Relaxed crystal structures

Re2FePd (P-6m2), relaxed in r2SCAN:
{"group": "P-6m2", "cell": {"a": 2.712, "c": 8.776}, "sites": [["Fe", "1a", 0, 0, 0], ["Re", "2h", "1/3", "2/3", 0.2397], ["Pd", "1b", 0, 0, 0.5]]}

FePdTe2 (Pc), relaxed in r2SCAN:
{"group": "Pc", "cell": {"a": 7.034, "b": 4.199, "c": 6.948, "beta": 90.33}, "sites": [["Fe", "2a", 0, 0.1761, 0], ["Pd", "2a", 0.1854, 0.3269, 0.6672], ["Te", "2a", 0.3642, 0.1694, 0.0017], ["Te", "2a", 0.8548, 0.3256, 0.3331]]}

MgPdTe2 (P4/mmm), no spin, relaxed in r2SCAN:
{"group": "P4/mmm", "cell": {"a": 4.057, "c": 5.713}, "sites": [["Mg", "1a", 0, 0, 0], ["Pd", "1d", 0.5, 0.5, 0.5], ["Te", "1b", 0, 0, 0.5], ["Te", "1c", 0.5, 0.5, 0]]}

FePd2Sb2 (P-6m2), relaxed in r2SCAN:
{"group": "P-6m2", "cell": {"a": 4.372, "c": 5.573}, "sites": [["Pd", "2g", 0, 0, 0.2536], ["Sb", "1c", "1/3", "2/3", 0], ["Fe", "1e", "2/3", "1/3", 0], ["Sb", "1f", "2/3", "1/3", 0.5]]}

FePd2Pt (P4/mmm), relaxed in r2SCAN:
{"group": "P4/mmm", "cell": {"a": 3.849, "c": 3.91}, "sites": [["Fe", "1a", 0, 0, 0], ["Pt", "1c", 0.5, 0.5, 0], ["Pd", "2e", 0, 0.5, 0.5]]}

FePdPt2 (P4/mmm), relaxed in r2SCAN:
{"group": "P4/mmm", "cell": {"a": 3.903, "c": 3.816}, "sites": [["Fe", "1a", 0, 0, 0], ["Pd", "1c", 0.5, 0.5, 0], ["Pt", "2e", 0, 0.5, 0.5]]}

FePdPt6 (Fm-3m), relaxed in r2SCAN:
{"group": "Fm-3m", "cell": {"a": 7.819}, "sites": [["Fe", "4a", 0, 0, 0], ["Pd", "4b", 0.5, 0.5, 0.5], ["Pt", "24d", 0, 0.25, 0.25]]}

Fe2Pd3Pt3 (R-3m), relaxed in r2SCAN:
{"group": "R-3m", "cell": {"a": 5.476, "c": 13.439}, "sites": [["Fe", "3a", 0, 0, 0], ["Fe", "3b", 0, 0, 0.5], ["Pd", "9e", 0.5, 0, 0], ["Pt", "9d", 0.5, 0, 0.5]]}

Fe4Pd3Pt9 (R3m), relaxed in r2SCAN:
{"group": "R3m", "cell": {"a": 10.964, "c": 6.722}, "sites": [["Fe", "3a", 0, 0, 0], ["Fe", "9b", 0.5001, 0.4999, 0.0042], ["Pd", "9b", 0.2502, 0.7498, 0.0038], ["Pt", "9b", 0.7501, 0.2499, 0.0025], ["Pt", "18c", 0.2504, -0.0003, 0.0041]]}

FePd3B (Pm-3m), relaxed in r2SCAN:
{"group": "Pm-3m", "cell": {"a": 4.118}, "sites": [["Fe", "1a", 0, 0, 0], ["B", "1b", 0.5, 0.5, 0.5], ["Pd", "3c", 0, 0.5, 0.5]]}
